Relaxed crystal structures

NbSn2 (Fddd), relaxed in PBEsol:
{"group": "Fddd", "origin": 2, "cell": {"a": 5.638, "b": 9.796, "c": 19.054}, "sites": [["Nb", "16g", 0.125, 0.125, 0.2519], ["Sn", "16f", 0.125, 0.2941, 0.125], ["Sn", "16g", 0.125, 0.125, 0.5424]]}

Hf (Fm-3m), relaxed in r2SCAN:
{"group": "Fm-3m", "cell": {"a": 4.477}, "sites": [["Hf", "4a", 0, 0, 0]]}
